Relaxed surfaces of LuNaP2S6 (C2)

Miller indices refer to the conventional cell with roughly a = 6.4 Å, b = 11.1 Å, c = 6.9 Å, beta = 107.3°. A slab's termination, or an adsorbate's site, needn't be the most stable one. Unless it was free, the lattice is the bulk crystal's, which may come from another functional.

A (001) slab (2 Lu, 2 Na, 4 P and 12 S atoms), relaxed in r2SCAN+rVV10:
20
Lattice="6.3567 0 0 3.1783 5.5072 0 0 0 25.1958" pbc="T T F"
S 3.471 1.758 7.616
S 6.398 3.901 7.619
S 9.438 5.365 7.617
P 4.317 0.004 8.193
Na 1.134 1.841 9.298
Lu 4.314 3.672 9.297
P 4.318 0.005 10.406
S 5.159 1.761 10.989
S 8.59 3.899 10.979
S 5.547 5.368 10.966
S 1.447 1.761 14.207
S 4.373 3.899 14.217
S 7.416 5.368 14.23
P 2.289 0.005 14.79
Na 5.472 1.841 15.897
Lu 2.292 3.672 15.899
P 2.289 0.004 17.003
S 3.136 1.758 17.58
S 6.565 3.901 17.577
S 3.525 5.365 17.579

A (001) slab (3 Lu, 3 Na, 6 P and 18 S atoms), relaxed in r2SCAN+rVV10 with the first 10 atoms held:
30
Lattice="6.3567 0 0 3.1783 5.5072 0 0 0 31.7681" pbc="T T F"
S 1.438 1.755 14.192
S 4.376 3.895 14.206
S 7.412 5.376 14.22
P 2.286 0.005 14.777
Na 5.464 1.843 15.884
Lu 2.285 3.668 15.884
P 2.285 0.005 16.991
S 3.516 5.376 17.548
S 3.133 1.755 17.576
S 6.551 3.895 17.562
S 3.471 1.758 7.616
S 6.398 3.901 7.619
S 9.438 5.365 7.617
P 4.317 0.004 8.193
Na 1.134 1.841 9.298
Lu 4.314 3.672 9.297
P 4.318 0.005 10.406
S 5.159 1.761 10.989
S 8.59 3.899 10.979
S 5.547 5.368 10.966
S 5.769 1.761 20.779
S 2.337 3.899 20.789
S 5.38 5.368 20.802
P 0.253 0.005 21.362
Na 3.436 1.841 22.47
Lu 6.613 3.672 22.471
P 0.254 0.004 23.575
S 4.53 3.901 24.149
S 1.1 1.758 24.152
S 7.846 5.365 24.151
